Relaxed structures from a DFT study of the reaction (CH3)3CNH2* → CH3C(CH2)(CH3)NH2* + H* on Rh(111) precovered with 7.9 NH per nm²

They can include metastable forms and reference structures, such as a clean host or a free molecule. Learned potentials proposed many of the starting structures, and made any amorphous part.

A slab (H8N8Rh64), relaxed in rev-vdW-DF2 with the first 32 atoms held:
80
Lattice="10.7803 0 0 -5.3901 9.336 0 0 0 25" pbc="T T F"
Rh 0 1.556 6
Rh 2.695 1.556 6
Rh 5.39 1.556 6
Rh 8.085 1.556 6
Rh -1.347 3.89 6
Rh 1.347 3.89 6
Rh 4.043 3.89 6
Rh 6.738 3.89 6
Rh -2.695 6.224 6
Rh 0 6.224 6
Rh 2.695 6.224 6
Rh 5.39 6.224 6
Rh -4.043 8.558 6
Rh -1.348 8.558 6
Rh 1.348 8.558 6
Rh 4.043 8.558 6
Rh 1.347 0.778 8.2
Rh 4.043 0.778 8.2
Rh 6.738 0.778 8.2
Rh 9.433 0.778 8.2
Rh 0 3.112 8.2
Rh 2.695 3.112 8.2
Rh 5.39 3.112 8.2
Rh 8.085 3.112 8.2
Rh -1.347 5.446 8.2
Rh 1.347 5.446 8.2
Rh 4.043 5.446 8.2
Rh 6.738 5.446 8.2
Rh -2.695 7.78 8.2
Rh 0 7.78 8.2
Rh 2.695 7.78 8.2
Rh 5.39 7.78 8.2
Rh 5.39 0.002 10.335
Rh 8.091 0.003 10.35
Rh 0.003 -0.001 10.356
Rh 2.692 0.006 10.373
Rh -1.332 2.343 10.412
Rh 1.336 2.343 10.405
Rh 4.034 2.345 10.386
Rh 6.745 2.335 10.355
Rh -2.696 4.674 10.363
Rh 0.001 4.652 10.402
Rh 2.69 4.665 10.354
Rh 5.392 4.673 10.383
Rh -4.035 7.004 10.354
Rh -1.34 6.994 10.374
Rh 1.355 6.985 10.39
Rh 4.05 6.997 10.385
Rh 5.376 1.513 12.53
Rh 6.707 3.834 12.548
Rh -1.275 8.606 12.512
Rh 1.298 8.579 12.531
Rh 3.976 8.566 12.544
Rh -2.703 6.273 12.645
Rh 5.434 6.252 12.612
Rh -4.013 8.54 12.641
Rh 2.729 1.523 12.665
Rh 8.01 1.516 12.702
Rh 4.098 3.886 12.703
Rh -0.018 6.286 12.663
Rh 2.716 6.292 12.703
Rh -0.031 1.55 12.772
Rh -1.373 3.876 12.782
Rh 1.323 3.885 12.775
N 1.401 0.717 13.88
N 9.338 0.651 13.88
N 2.775 3.057 13.877
N 7.925 3.098 13.883
N -1.379 5.537 13.882
N 4.133 5.506 13.856
N 1.335 5.555 13.874
N 6.726 7.009 13.886
H 9.304 0.621 14.906
H 1.446 0.694 14.906
H 2.798 3.026 14.904
H 7.879 3.09 14.909
H 4.152 5.516 14.883
H -1.38 5.593 14.908
H 1.319 5.585 14.901
H 6.713 7.006 14.914
